Relaxed point defects in Ca6SnO8 (Fm-3m)

Each is one defect in a periodic cell, named by the atoms that it adds and removes. Nearby atoms may have rearranged, and its site needn't be the most stable one. Unless it was free, the lattice is the bulk crystal's, which may come from another functional.

One O vacancy (Ca24O31Sn4, charge +2), loosely relaxed in r2SCAN:
59
Lattice="0 9.5219 0 -9.5219 0 0 0 0 9.5219" pbc="T T T"
O -2.249 0.001 0.001
Sn -0.248 0.002 0.001
O -9.45 2.025 0.001
Ca -2.418 2.411 0.001
Ca -7.154 2.562 0
O -4.786 2.651 0.001
O -6.878 4.763 0
Sn -4.738 4.762 0.001
O -2.645 4.762 0.001
O -4.786 6.874 0
Ca -7.154 6.964 0.001
Ca -2.419 7.113 0.001
O -9.449 7.501 0.001
O -9.45 0.001 2.026
O -4.762 4.762 2.091
O -7.138 2.35 2.348
O -7.138 7.175 2.348
Ca -2.419 0.001 2.411
Ca -9.52 2.398 2.399
Ca -4.752 2.381 2.381
O -2.365 2.369 2.369
Ca -7.117 4.762 2.421
Ca -2.377 4.762 2.394
Ca -9.521 7.125 2.398
Ca -4.753 7.142 2.382
O -2.365 7.155 2.368
Ca -7.155 0.001 2.562
O -4.787 0.001 2.653
O -9.499 4.762 2.655
O -6.879 0.002 4.761
Sn -4.739 0.002 4.762
O -2.645 0.001 4.762
O -4.761 2.092 4.761
Ca -7.117 2.422 4.761
Ca -2.376 2.394 4.762
O -9.499 2.654 4.763
Sn -9.516 4.763 4.762
O -7.396 4.763 4.763
O -2.089 4.763 4.761
O -9.499 6.872 4.761
Ca -7.117 7.104 4.762
Ca -2.376 7.13 4.761
O -4.761 7.433 4.762
O -4.787 0.002 6.871
O -9.499 4.764 6.869
Ca -7.154 0.002 6.962
Ca -2.419 0.002 7.112
Ca -9.52 2.399 7.125
Ca -4.752 2.383 7.141
Ca -7.117 4.763 7.102
Ca -2.377 4.762 7.129
Ca -9.52 7.127 7.124
Ca -4.752 7.143 7.141
O -7.137 2.35 7.174
O -2.365 2.37 7.155
O -7.138 7.176 7.175
O -2.365 7.155 7.155
O -4.761 4.763 7.432
O -9.449 0.002 7.498

One O vacancy (Ca24O31Sn4, charge +1, atomic moments summing to 0.5 μB), loosely relaxed in r2SCAN:
59
Lattice="0 9.5219 0 -9.5219 0 0 0 0 9.5219" pbc="T T T"
O -2.092 0.002 0.001
Sn -0.025 0.003 0.001
O -9.5 2.113 0
Ca -2.383 2.39 0.001
Ca -7.17 2.499 0.001
O -4.778 2.654 0.001
O -6.874 4.762 0
Sn -4.741 4.763 0.001
O -2.648 4.762 0.001
O -4.778 6.871 0
Ca -7.171 7.024 0.001
Ca -2.382 7.134 0
O -9.499 7.415 0.001
O -9.499 0.002 2.107
O -4.765 4.763 2.094
Ca -2.382 0.001 2.391
O -7.144 2.365 2.365
Ca -4.76 2.374 2.374
O -2.379 2.375 2.376
Ca -0.005 2.392 2.389
Ca -7.124 4.761 2.413
Ca -2.385 4.761 2.389
O -2.378 7.148 2.375
Ca -0.005 7.134 2.39
O -7.144 7.157 2.366
Ca -4.76 7.151 2.373
Ca -7.171 0 2.5
O -4.778 0.001 2.656
O -9.509 4.762 2.661
O -6.873 0.002 4.761
Sn -4.74 0.003 4.761
O -2.647 0.001 4.763
O -4.765 2.097 4.762
Ca -7.124 2.414 4.761
Ca -2.384 2.389 4.762
O -9.51 2.66 4.762
O -7.406 4.763 4.763
O -2.102 4.762 4.761
Sn -0.006 4.763 4.762
O -9.51 6.866 4.761
Ca -7.124 7.111 4.762
Ca -2.385 7.135 4.761
O -4.765 7.43 4.762
O -4.779 0.002 6.866
O -9.51 4.763 6.863
Ca -7.17 0.002 7.023
Ca -2.383 0.002 7.135
Ca -4.761 2.375 7.15
O -2.38 2.377 7.148
Ca -0.006 2.391 7.133
Ca -7.125 4.763 7.111
Ca -2.384 4.763 7.135
O -2.379 7.149 7.148
Ca -0.005 7.135 7.133
Ca -4.76 7.15 7.149
O -7.145 2.367 7.158
O -7.144 7.159 7.159
O -9.499 0.002 7.417
O -4.765 4.762 7.43

One Ca vacancy (Ca23O32Sn4, charge -2), loosely relaxed in r2SCAN:
59
Lattice="0 9.5219 0 -9.5219 0 0 0 0 9.5219" pbc="T T T"
Sn -4.758 4.742 0.012
Ca -7.139 7.146 0.013
Ca -2.377 7.145 0.013
Ca -7.228 2.394 0.065
Ca -2.284 2.393 0.064
O -9.518 9.384 2.049
O -4.757 4.78 2.09
Ca -7.231 0.069 2.392
Ca -2.283 0.069 2.391
O -7.005 2.38 2.376
Ca -4.757 2.379 2.377
O -2.509 2.38 2.377
Ca -7.23 4.69 2.362
Ca -2.284 4.691 2.364
Ca -9.52 7.141 2.376
O -7.134 7.14 2.378
Ca -4.759 7.139 2.378
O -2.384 7.141 2.378
O -9.518 4.895 2.7
O -4.758 9.499 2.66
Sn -4.758 0.017 4.738
Ca -7.229 2.364 4.688
Ca -2.286 2.364 4.688
Ca -7.14 7.134 4.744
Ca -2.378 7.134 4.743
O -4.758 2.097 4.777
Sn -9.519 4.756 4.752
O -7.401 4.765 4.764
O -2.114 4.765 4.764
O -9.52 6.889 4.79
O -4.759 7.421 4.768
O -6.876 9.511 4.766
O -2.64 9.511 4.766
O -9.519 2.702 4.884
O -9.52 4.793 6.883
O -4.758 9.511 6.853
Ca -7.139 0.015 7.142
Ca -2.377 0.016 7.143
O -7.136 2.38 7.137
Ca -4.76 2.378 7.137
O -2.384 2.381 7.137
Ca 0.001 2.379 7.137
Ca -7.14 4.746 7.134
Ca -2.377 4.747 7.135
Ca -9.521 7.138 7.137
O -7.129 7.141 7.139
Ca -4.76 7.14 7.139
O -2.391 7.142 7.139
O -4.758 4.768 7.418
O -9.519 9.485 7.389
O -9.517 2.056 9.386
Sn -9.519 0.003 9.52
O -4.756 2.663 9.497
O -6.876 4.768 9.51
O -2.64 4.767 9.512
O -4.758 6.859 9.509
O -9.519 7.392 9.483
O -7.402 9.515 9.512
O -2.115 9.514 9.511

One Ca vacancy (Ca23O32Sn4, charge -1, atomic moments summing to 0.8 μB), relaxed in r2SCAN:
59
Lattice="0 9.5219 0 -9.5219 0 0 0 0 9.5219" pbc="T T T"
Ca -7.212 2.391 0.036
Ca -2.297 2.39 0.039
Sn -4.754 4.748 0.007
Ca -7.136 7.142 0.004
Ca -2.379 7.142 0.005
O -4.755 4.767 2.096
O -0.003 9.392 2.057
Ca -7.22 0.042 2.388
Ca -2.301 0.039 2.39
O -6.994 2.384 2.372
Ca -4.757 2.379 2.376
O -2.518 2.374 2.382
Ca -7.214 4.72 2.364
Ca -2.296 4.717 2.366
Ca -9.519 7.141 2.376
O -7.135 7.143 2.376
Ca -4.758 7.14 2.377
O -2.382 7.138 2.378
O -9.512 4.888 2.692
O -4.761 9.513 2.656
Sn -4.76 0.01 4.745
Ca -7.218 2.368 4.714
Ca -2.306 2.368 4.718
Ca -7.138 7.139 4.749
Ca -2.381 7.138 4.75
O -4.762 2.102 4.765
Sn -9.519 4.761 4.755
O -7.407 4.763 4.764
O -2.109 4.764 4.761
O -9.52 6.882 4.783
O -4.76 7.42 4.763
O -6.874 9.52 4.758
O -2.647 9.519 4.761
O -0.004 2.694 4.881
O -9.519 4.783 6.876
O -4.76 9.517 6.855
Ca -7.138 0.007 7.139
Ca -2.382 0.006 7.141
Ca -9.519 2.379 7.137
O -7.136 2.38 7.135
Ca -4.758 2.379 7.137
O -2.38 2.379 7.141
Ca -7.137 4.753 7.136
Ca -2.379 4.752 7.136
Ca -9.52 7.139 7.138
O -7.132 7.141 7.138
Ca -4.759 7.141 7.139
O -2.387 7.14 7.139
O -4.757 4.764 7.419
O -9.52 9.496 7.397
O -9.512 2.062 9.39
O -4.754 2.656 9.51
O -6.868 4.761 9.515
O -2.641 4.761 9.517
O -4.757 6.86 9.514
O -9.519 7.398 9.491
Sn -9.519 9.519 9.517
O -7.407 9.516 9.514
O -2.109 9.518 9.512

One Sn vacancy (Ca24O32Sn3, charge -4), loosely relaxed in r2SCAN:
59
Lattice="0 9.5219 0 -9.5219 0 0 0 0 9.5219" pbc="T T T"
O -2.52 0 0
Ca -7.232 2.292 0.001
Ca -2.295 2.293 0
O -0.002 2.517 0.001
O -4.763 2.681 0
O -6.84 4.76 0.001
Sn -4.763 4.759 0
O -2.685 4.76 -0.001
O -4.76 6.837 0
Ca -7.23 7.228 0
Ca -2.293 7.23 0.001
O -7.005 9.521 0
O -4.761 4.761 2.123
Ca -7.232 0.001 2.293
Ca -2.292 0 2.292
Ca -4.761 2.342 2.343
Ca 0 2.293 2.294
Ca -7.179 4.761 2.345
Ca -2.343 4.761 2.342
Ca -4.764 7.18 2.343
Ca -0.004 7.23 2.291
O -7.132 2.391 2.391
O -2.39 2.39 2.39
O -7.134 7.132 2.39
O -2.393 7.132 2.391
O -0.001 0.001 2.529
O -4.76 0 2.683
O 0 4.762 2.683
O -6.84 -0.001 4.759
Sn -4.763 -0.001 4.761
O -2.686 0 4.763
O -4.762 2.126 4.76
Ca -7.181 2.341 4.761
Ca -2.343 2.342 4.761
O -0.001 2.684 4.761
O -7.397 4.761 4.763
O -2.128 4.76 4.76
Sn -0.001 4.761 4.761
O 0 6.838 4.76
Ca -7.181 7.179 4.76
Ca -2.342 7.18 4.761
O -4.761 7.395 4.762
O -4.763 -0.001 6.84
O -0.002 4.761 6.839
O -0.001 9.521 6.993
O -7.132 2.389 7.132
O -2.391 2.391 7.131
O -7.13 7.13 7.131
O -2.389 7.132 7.133
Ca -2.293 0.001 7.228
Ca -4.762 2.342 7.179
Ca 0 2.289 7.23
Ca -7.181 4.76 7.181
Ca -2.344 4.761 7.179
Ca -9.521 7.229 7.228
Ca -4.76 7.177 7.179
Ca -7.231 9.52 7.23
O -4.762 4.76 7.398
O 0 7.004 9.521

One Sn vacancy (Ca24O32Sn3, charge -3, atomic moments summing to 0.8 μB), loosely relaxed in r2SCAN:
59
Lattice="0 9.5219 0 -9.5219 0 0 0 0 9.5219" pbc="T T T"
O -2.495 0 0
Ca -7.211 2.312 0.001
Ca -2.313 2.312 0.001
O -0.002 2.493 0.002
O -4.762 2.675 0
O -6.848 4.76 0
Sn -4.764 4.76 0
O -2.678 4.76 0
O -4.761 6.845 0
Ca -7.21 7.209 0
O -7.03 9.521 0
O -4.761 4.761 2.117
Ca -7.21 0 2.312
Ca -2.316 0.002 2.313
Ca -0.002 2.315 2.313
Ca 0 7.209 2.312
O -7.137 2.387 2.387
Ca -4.763 2.354 2.355
O -2.388 2.388 2.388
Ca -7.168 4.761 2.355
Ca -2.355 4.762 2.353
O -7.136 7.135 2.387
O -2.386 7.136 2.385
Ca -4.761 7.168 2.354
O -0.001 0.002 2.515
O -4.762 0 2.676
O 0 4.762 2.676
O -6.848 0 4.76
Sn -4.764 -0.001 4.761
O -2.679 0 4.762
O -4.762 2.119 4.761
Ca -7.168 2.353 4.761
Ca -2.355 2.354 4.762
O -0.001 2.675 4.762
O -7.404 4.761 4.762
O -2.12 4.761 4.76
Sn -0.001 4.76 4.761
O -0.001 6.845 4.76
Ca -7.168 7.168 4.761
Ca -2.355 7.169 4.76
O -4.762 7.401 4.762
O -4.762 0 6.846
O -0.001 4.76 6.846
O -0.001 9.52 7.007
O -7.137 2.385 7.136
O -2.387 2.386 7.136
O -7.136 7.134 7.135
O -2.387 7.134 7.134
Ca -0.001 2.312 7.21
Ca -4.762 2.353 7.168
Ca -7.169 4.76 7.169
Ca -2.355 4.76 7.168
Ca -4.761 7.167 7.168
Ca 0 7.207 7.209
Ca -7.208 9.52 7.209
Ca -2.315 9.521 7.21
O -4.762 4.76 7.405
O 0 7.027 9.52
Ca -2.314 7.209 9.52

One interstitial O atom (Ca24O33Sn4, charge -2), loosely relaxed in r2SCAN:
61
Lattice="0 9.5219 0 -9.5219 0 0 0 0 9.5219" pbc="T T T"
O -7.431 0.006 0.005
O -2.111 0.005 0.002
Sn -0.017 0.018 0.015
O -0.005 2.112 0.003
Ca -7.131 2.389 0.021
Ca -2.413 2.411 0.035
Ca -2.392 7.132 0.02
O -0.007 7.432 0.005
O -4.904 4.905 1.875
O -0.004 0.004 2.109
O -2.338 2.339 2.338
Ca -7.129 0.025 2.388
Ca -2.414 0.035 2.411
O -7.168 2.399 2.395
Ca -0.035 2.411 2.412
Ca -7.138 4.775 2.363
Ca -4.771 7.136 2.368
Ca -0.022 7.132 2.389
O -7.158 7.161 2.366
O -2.395 7.168 2.394
Ca -4.752 2.576 2.57
Ca -2.567 4.753 2.567
O -9.499 4.78 2.675
O -4.78 9.503 2.675
O -4.041 4.045 4.039
Ca -7.134 2.368 4.771
Ca -2.571 2.576 4.753
O -9.496 2.674 4.779
Sn -9.436 4.787 4.784
O -7.388 4.767 4.765
O -9.452 6.934 4.767
Ca -7.133 7.136 4.751
Ca -2.369 7.135 4.77
O -4.766 7.39 4.765
Sn -4.781 9.438 4.783
O -6.928 9.456 4.767
O -2.669 9.502 4.779
O -4.899 1.878 4.9
O -1.876 4.903 4.903
O -9.452 4.77 6.931
O -4.772 9.458 6.929
Ca -2.391 0.025 7.126
Ca -4.771 2.371 7.133
Ca -0.022 2.39 7.128
Ca -7.135 4.755 7.132
Ca -2.367 4.775 7.135
Ca -9.517 7.146 7.142
O -7.141 7.145 7.139
Ca -4.751 7.137 7.132
Ca -7.147 9.519 7.142
O -7.158 2.37 7.158
O -2.396 2.399 7.167
O -2.368 7.161 7.157
O -0.007 0.006 7.431
O -4.767 4.768 7.385
Sn -4.782 4.788 9.433
O -4.78 2.675 9.497
O -6.931 4.77 9.45
O -2.671 4.78 9.499
O -4.771 6.935 9.451
Ca -7.145 7.144 9.515

One interstitial O atom (Ca24O33Sn4, charge -1, atomic moments summing to 0.9 μB), loosely relaxed in r2SCAN:
61
Lattice="0 9.5219 0 -9.5219 0 0 0 0 9.5219" pbc="T T T"
O -7.429 0.005 0.008
O -2.113 0.005 0.007
Sn -0.014 0.011 0.021
O -0.007 2.109 0.014
Ca -7.14 2.39 0.013
Ca -2.407 2.375 0.025
O -2.684 4.771 0.009
Ca -7.141 7.143 0.003
Ca -2.403 7.164 0.014
O -0.008 7.429 0.014
O -4.938 4.825 1.918
O -0.002 0.005 2.118
Ca -7.109 0.01 2.38
Ca -2.416 0.018 2.417
O -7.153 2.39 2.397
O -2.357 2.358 2.367
Ca -0.018 2.374 2.418
Ca -7.192 4.766 2.354
Ca -2.409 4.777 2.415
O -7.155 7.147 2.385
Ca -4.766 7.074 2.424
O -2.386 7.156 2.39
Ca -0.011 7.163 2.403
Ca -4.753 2.544 2.513
O -0.013 4.772 2.692
O -4.771 9.512 2.685
O -4.078 4.41 3.858
Ca -2.513 2.533 4.746
O -4.822 1.992 4.847
Ca -7.146 2.368 4.771
O -9.518 2.658 4.781
Sn -9.476 4.77 4.802
O -7.41 4.764 4.759
O -9.497 6.892 4.776
Ca -7.146 7.149 4.765
Ca -2.41 7.086 4.771
O -4.779 7.419 4.786
O -6.898 9.5 4.772
Sn -4.774 9.486 4.786
O -2.665 9.512 4.778
O -1.96 4.802 4.912
O -9.468 4.765 6.921
O -4.764 9.494 6.907
Ca -2.372 0.008 7.118
O -7.146 2.371 7.147
Ca -0.009 2.382 7.143
Ca -7.139 4.758 7.131
O -7.142 7.146 7.143
Ca -4.76 7.151 7.144
Ca -4.767 2.352 7.163
O -2.391 2.389 7.152
Ca -2.341 4.764 7.197
Ca -9.519 7.145 7.152
O -2.377 7.144 7.155
Ca -7.144 9.518 7.151
O 0 0.003 7.438
O -4.754 4.758 7.382
Sn -4.796 4.772 9.447
O -4.772 2.663 9.513
O -6.921 4.767 9.451
O -4.77 6.893 9.483

One interstitial Sn atom (Ca24O32Sn5, charge +4), relaxed in r2SCAN:
61
Lattice="0 9.5219 0 -9.5219 0 0 0 0 9.5219" pbc="T T T"
Ca -7.166 2.353 -0.001
O -9.52 0.001 2.106
Ca -7.167 0.002 2.349
Ca -2.352 0.001 2.349
Ca -4.761 2.342 2.334
Ca 0 2.354 2.349
Ca -7.179 4.762 2.326
Ca -2.339 4.762 2.333
Ca -4.761 7.182 2.326
Ca 0 7.17 2.349
O -7.139 2.384 2.382
O -2.383 2.384 2.382
O -7.139 7.14 2.38
O -2.383 7.139 2.38
O -4.763 4.765 2.604
O -9.519 4.761 2.732
O -4.759 9.52 2.731
Ca -7.181 2.329 4.76
Ca -2.334 2.337 4.76
O -4.761 2.599 4.764
O -9.517 2.739 4.757
Sn -9.489 4.76 4.754
O -6.939 4.764 4.762
Sn -4.757 4.759 4.758
O -2.598 4.763 4.763
O -9.518 6.782 4.757
O -4.761 6.942 4.763
Ca -7.187 7.19 4.758
Ca -2.327 7.183 4.758
O -6.78 9.52 4.758
Sn -4.758 9.49 4.754
O -2.736 9.519 4.758
O -9.517 4.761 6.778
O -4.758 9.519 6.777
O -4.761 4.762 6.954
O -7.138 2.382 7.138
O -2.381 2.383 7.137
O -7.137 7.14 7.137
O -2.379 7.14 7.137
Ca -7.167 -0.001 7.166
Ca -2.349 0 7.165
Ca -4.76 2.327 7.182
Ca -9.52 2.351 7.164
Ca -7.188 4.76 7.186
Ca -2.326 4.761 7.18
Ca -9.519 7.169 7.166
Ca -4.758 7.189 7.186
O -9.519 9.521 7.411
Sn -9.52 0.002 9.52
O -7.407 0 9.519
O -2.11 0 9.518
O -9.52 2.113 9.517
Ca -2.351 2.354 9.521
O -4.759 2.738 9.516
O -6.78 4.761 9.515
Sn -4.758 4.76 9.472
O -2.736 4.761 9.516
O -4.76 6.782 9.516
Ca -7.168 7.169 9.519
Ca -2.351 7.168 9.52
O -9.52 7.41 9.519

One interstitial Sn atom (Ca24O32Sn5, charge +2), loosely relaxed in r2SCAN:
61
Lattice="0 9.5219 0 -9.5219 0 0 0 0 9.5219" pbc="T T T"
O -0.019 9.502 2.078
Ca -4.778 2.297 2.294
Ca -0.015 2.343 2.339
Ca -7.223 4.744 2.293
O -4.787 4.733 2.257
Ca -2.339 4.744 2.314
Ca -0.015 7.14 2.347
Ca -4.777 7.182 2.312
Ca -7.179 9.506 2.341
Ca -2.382 9.505 2.346
O -7.162 2.359 2.357
O -2.394 2.362 2.361
O -7.159 7.127 2.361
O -2.394 7.126 2.364
O -0.006 4.74 2.654
O -4.781 9.514 2.653
Ca -7.226 2.294 4.742
O -4.785 2.27 4.733
Ca -2.336 2.314 4.744
O -0.006 2.657 4.737
O -7.249 4.735 4.732
Sn -4.835 4.686 4.693
O -2.19 4.737 4.739
Sn -0.018 4.73 4.728
O -0.004 6.804 4.738
Ca -7.207 7.184 4.744
Ca -2.35 7.17 4.743
O -4.784 7.33 4.738
O -6.863 9.514 4.738
Sn -4.79 9.503 4.728
O -2.716 9.517 4.738
O -0.003 4.74 6.803
O -4.78 9.517 6.802
Ca -0.015 2.348 7.136
O -7.158 2.362 7.125
O -2.394 2.365 7.125
O -7.155 7.127 7.125
O -2.395 7.126 7.124
Ca -0.012 7.135 7.133
Ca -7.172 9.505 7.137
Ca -2.385 9.508 7.133
Ca -4.776 2.312 7.183
Ca -7.208 4.744 7.183
Ca -2.349 4.744 7.169
Ca -4.776 7.17 7.168
O -4.781 4.738 7.321
O -0.018 9.502 7.391
O -0.019 2.084 9.498
Ca -7.178 2.342 9.505
Ca -2.38 2.348 9.505
O -4.78 2.657 9.511
O -6.863 4.739 9.51
Sn -4.79 4.731 9.503
O -2.716 4.74 9.515
O -4.78 6.804 9.514
Ca -7.172 7.139 9.504
Ca -2.386 7.135 9.507
O -0.018 7.389 9.501
O -7.436 9.502 9.5
O -2.131 9.502 9.499
Sn -0.024 9.496 9.494

One interstitial Sn atom (Ca24O32Sn5, charge +3, atomic moments summing to 0.9 μB), loosely relaxed in r2SCAN:
61
Lattice="0 9.5219 0 -9.5219 0 0 0 0 9.5219" pbc="T T T"
Ca -7.159 2.358 0
Ca -2.356 2.358 0
O -4.757 2.71 0.011
O -6.797 4.759 0.006
O -2.707 4.759 0.011
O -4.757 6.8 0.007
O -9.519 9.521 2.101
Ca -4.759 2.325 2.321
Ca -7.185 4.76 2.314
Ca -2.323 4.76 2.321
Ca -4.759 7.187 2.315
Ca -7.16 0.002 2.355
Ca -2.356 0.002 2.354
O -7.141 2.382 2.379
O -2.379 2.38 2.378
Ca 0 2.358 2.353
O -7.14 7.141 2.379
O -2.38 7.142 2.378
Ca 0 7.162 2.355
O -4.761 4.762 2.55
O -4.757 0.013 2.701
O -0.012 4.759 2.701
Sn -4.689 4.691 4.685
Sn -9.405 4.753 4.747
O -7.258 4.754 4.749
Sn -4.75 9.407 4.747
O -6.796 0.009 4.756
O -2.705 0.011 4.756
Ca -7.184 2.317 4.757
Ca -2.321 2.323 4.758
O -4.758 2.544 4.758
O -0.009 2.708 4.755
O -2.543 4.76 4.758
O -0.007 6.799 4.756
Ca -7.185 7.187 4.756
Ca -2.315 7.186 4.757
O -4.752 7.26 4.75
O -4.756 0.009 6.795
O -0.006 4.759 6.795
O -7.138 2.381 7.139
O -2.379 2.381 7.14
O -7.135 7.137 7.136
O -2.379 7.14 7.138
Ca -7.158 0 7.158
Ca -2.355 0.001 7.158
Ca -4.757 2.318 7.183
Ca 0.001 2.357 7.157
Ca -7.184 4.758 7.182
Ca -2.317 4.759 7.182
Ca -9.52 7.16 7.159
Ca -4.756 7.185 7.182
O -4.75 4.753 7.264
O -9.517 9.519 7.41
Sn -4.751 4.754 9.4
O -9.518 2.109 9.516
Ca -7.159 7.161 9.521
Ca -2.356 7.161 9.521
O -9.518 7.409 9.518
Sn -9.517 9.521 9.517
O -7.407 9.52 9.518
O -2.106 9.52 9.516

O in place of one Ca atom (Ca23O33Sn4, charge +2), loosely relaxed in r2SCAN:
60
Lattice="0 9.5219 0 -9.5219 0 0 0 0 9.5219" pbc="T T T"
Ca -7.228 2.404 0.026
Ca -2.285 2.407 0.025
Ca -7.122 7.164 0
Ca -2.401 7.167 0.002
O -0.002 7.456 0.015
O -4.757 4.755 2.089
O 0 9.472 2.073
Ca -4.761 2.377 2.342
Ca -7.203 4.731 2.332
Ca -2.323 4.737 2.335
Ca -7.182 0.04 2.375
Ca -2.343 0.039 2.374
O -6.999 2.381 2.392
O -2.526 2.39 2.382
O -7.151 7.14 2.378
Ca -4.76 7.133 2.369
O -2.37 7.144 2.38
Ca -0.002 7.172 2.361
O -4.76 -0.001 2.665
O -0.001 4.856 2.714
O -0.009 2.259 3.171
O -9.509 2.355 4.465
Ca -7.016 2.388 4.74
Ca -2.496 2.385 4.728
O -7.487 4.703 4.738
O -2.032 4.699 4.739
Ca -7.112 7.172 4.746
Ca -2.412 7.172 4.746
O -6.869 0.018 4.753
O -2.658 0.018 4.754
O -4.759 2.108 4.771
Sn -9.521 4.947 4.757
O -0.001 6.97 4.768
O -4.764 7.415 4.757
Sn -4.763 9.513 4.754
O 0 4.702 6.785
O -4.763 9.512 6.848
Ca -7.131 0.005 7.14
Ca -2.394 0.005 7.145
O -7.161 2.381 7.105
O -2.364 2.382 7.099
Ca -0.003 2.353 7.122
Ca -7.128 4.75 7.141
Ca -2.395 4.755 7.141
O -7.151 7.134 7.126
Ca -4.758 7.132 7.14
O -2.367 7.134 7.128
Ca -4.762 2.358 7.179
Ca -9.519 7.171 7.161
O -4.76 4.748 7.412
O -0.001 9.516 7.374
O -9.516 2.09 9.329
O -7.433 0.021 9.519
O -2.091 0.023 9.52
Sn -0.003 0.038 9.479
O -4.761 2.666 9.518
O -6.873 4.766 9.505
Sn -4.76 4.768 9.516
O -2.646 4.767 9.508
O -4.761 6.865 9.51

O in place of one Ca atom (Ca23O33Sn4, charge -2), loosely relaxed in r2SCAN:
60
Lattice="0 9.5219 0 -9.5219 0 0 0 0 9.5219" pbc="T T T"
Sn -4.747 4.732 0.022
O -2.625 4.749 0.008
Ca -7.128 7.135 0.013
Ca -2.366 7.139 0.015
Ca -7.242 2.389 0.055
Ca -2.23 2.386 0.079
O -9.483 9.328 2.031
O -4.772 4.773 2.099
Ca -7.245 0.049 2.394
Ca -2.238 0.07 2.39
O -1.352 2.3 2.38
O -7.09 2.374 2.381
Ca -4.915 2.378 2.384
O -2.82 2.411 2.386
Ca -7.249 4.699 2.365
Ca -2.233 4.691 2.369
Ca -9.506 7.136 2.381
O -7.117 7.135 2.38
Ca -4.749 7.136 2.38
O -2.372 7.134 2.382
O -9.489 4.936 2.729
O -4.768 9.501 2.661
Sn -4.748 0.015 4.74
Ca -7.245 2.361 4.708
Ca -2.228 2.359 4.684
Ca -7.129 7.137 4.747
Ca -2.367 7.134 4.748
O -2.629 0 4.755
O -4.772 2.094 4.777
Sn -9.496 4.761 4.766
O -7.378 4.775 4.78
O -2.1 4.76 4.765
O -9.511 6.893 4.805
O -4.744 7.419 4.769
O -6.866 9.509 4.767
O -9.485 2.725 4.944
O -9.512 4.801 6.899
O -4.744 9.508 6.856
Ca -7.127 0.008 7.14
Ca -2.366 0.011 7.144
Ca -9.505 2.374 7.143
O -7.116 2.375 7.142
Ca -4.745 2.375 7.141
O -2.369 2.376 7.142
Ca -7.129 4.741 7.143
Ca -2.367 4.74 7.139
Ca -9.508 7.137 7.14
O -7.113 7.136 7.141
Ca -4.749 7.136 7.142
O -2.383 7.136 7.142
O -4.744 4.763 7.427
O -9.51 9.471 7.384
O -9.483 2.024 9.339
O -4.77 2.654 9.507
O -6.866 4.763 9.513
O -4.743 6.85 9.513
O -9.511 7.379 9.475
Sn -9.501 9.511 9.518
O -7.38 9.497 9.502
O -2.105 9.511 9.515

O in place of one Ca atom (Ca23O33Sn4, charge -4), loosely relaxed in r2SCAN:
60
Lattice="0 9.5219 0 -9.5219 0 0 0 0 9.5219" pbc="T T T"
Sn -9.515 0.017 0.009
Ca -7.158 2.333 0.05
Ca -7.183 7.099 0.012
Ca -2.335 7.119 0.029
Ca -2.322 2.373 0.076
O -4.73 4.785 2.039
O -9.517 9.497 2.042
O -6.829 2.232 2.227
Ca -7.159 0.055 2.327
Ca -7.509 4.574 2.269
Ca -2.246 4.69 2.295
Ca -2.32 0.084 2.369
O -2.521 2.363 2.357
O -0.188 5.308 2.387
Ca -4.782 7.096 2.364
O -7.128 7.171 2.357
O -2.455 7.227 2.374
Ca -4.734 2.456 2.45
Ca -9.515 7.344 2.496
O -4.74 9.466 2.656
O -8.917 3.222 3.22
Ca -7.51 2.27 4.572
Sn -9.507 4.573 4.568
Ca -2.248 2.299 4.685
O -2.103 4.705 4.701
Ca -7.148 7.068 4.715
Ca -2.368 7.084 4.715
O -6.883 9.45 4.732
Sn -4.773 9.501 4.728
O -4.731 2.044 4.778
O -7.368 4.798 4.796
O -0.007 6.845 4.802
O -4.76 7.378 4.768
O -2.656 9.451 4.761
O -0.19 2.386 5.306
O -0.008 4.806 6.845
O -4.769 9.493 6.846
Ca -7.184 0.016 7.094
Ca -2.336 0.034 7.114
Ca -4.782 2.369 7.09
Ca -7.149 4.72 7.065
Ca -2.37 4.72 7.081
Ca -9.521 7.113 7.109
O -7.131 7.137 7.133
Ca -4.764 7.15 7.144
O -2.394 7.129 7.125
O -7.128 2.361 7.167
O -2.456 2.378 7.221
Ca -9.514 2.502 7.341
O -4.761 4.774 7.376
O -0.001 9.48 7.424
O -6.883 4.738 9.446
O -2.656 4.766 9.448
O -9.517 2.048 9.491
O -4.74 2.659 9.46
Sn -4.773 4.731 9.498
O -4.766 6.851 9.487
O -0.001 7.434 9.474
O -7.38 9.47 9.464
O -2.136 9.499 9.492

O in place of one Ca atom (Ca23O33Sn4, charge -1, atomic moments summing to 0.9 μB), loosely relaxed in r2SCAN:
60
Lattice="0 9.5219 0 -9.5219 0 0 0 0 9.5219" pbc="T T T"
O -2.116 0.003 0.005
O -4.733 2.648 0.001
Sn -4.75 4.734 0.02
O -6.858 4.756 0
O -2.627 4.752 0.009
O -4.744 6.847 -0.001
Ca -7.128 7.134 0.01
Ca -2.372 7.142 0.002
Ca -7.233 2.387 0.058
O -0.01 9.371 2.049
O -4.738 4.755 2.109
Ca -7.231 0.059 2.39
O -1.213 2.286 2.441
O -7.033 2.374 2.379
Ca -4.853 2.376 2.379
O -2.634 2.386 2.378
Ca -7.238 4.69 2.366
Ca -2.288 4.776 2.367
Ca -9.506 7.136 2.382
O -7.136 7.139 2.38
Ca -4.774 7.134 2.381
O -2.386 7.138 2.382
Ca -2.298 9.498 2.397
O -0.008 4.907 2.704
O -4.743 9.516 2.652
Sn -4.754 0.012 4.742
Ca -7.227 2.367 4.7
O -4.739 2.101 4.761
Ca -2.273 2.352 4.769
Sn -9.519 4.759 4.763
O -7.407 4.772 4.772
O -2.119 4.751 4.754
O -9.516 6.881 4.789
Ca -7.129 7.14 4.751
Ca -2.372 7.132 4.762
O -4.746 7.423 4.763
O -6.861 9.518 4.758
O -2.634 9.521 4.754
O -9.513 2.709 4.91
O -9.516 4.789 6.886
O -4.747 9.515 6.852
Ca -7.129 0.004 7.137
Ca -9.498 2.374 7.137
O -7.125 2.375 7.139
Ca -4.763 2.376 7.143
O -2.378 2.375 7.142
Ca -7.128 4.744 7.144
Ca -2.371 4.752 7.136
Ca -9.513 7.137 7.14
O -7.125 7.136 7.142
Ca -4.761 7.137 7.142
O -2.386 7.136 7.143
Ca -2.373 9.52 7.147
O -4.743 4.759 7.432
O -9.517 9.481 7.388
O -9.51 2.04 9.356
Ca -2.259 2.398 9.517
O -9.516 7.398 9.496
Sn -9.516 9.519 9.508
O -7.405 9.502 9.51
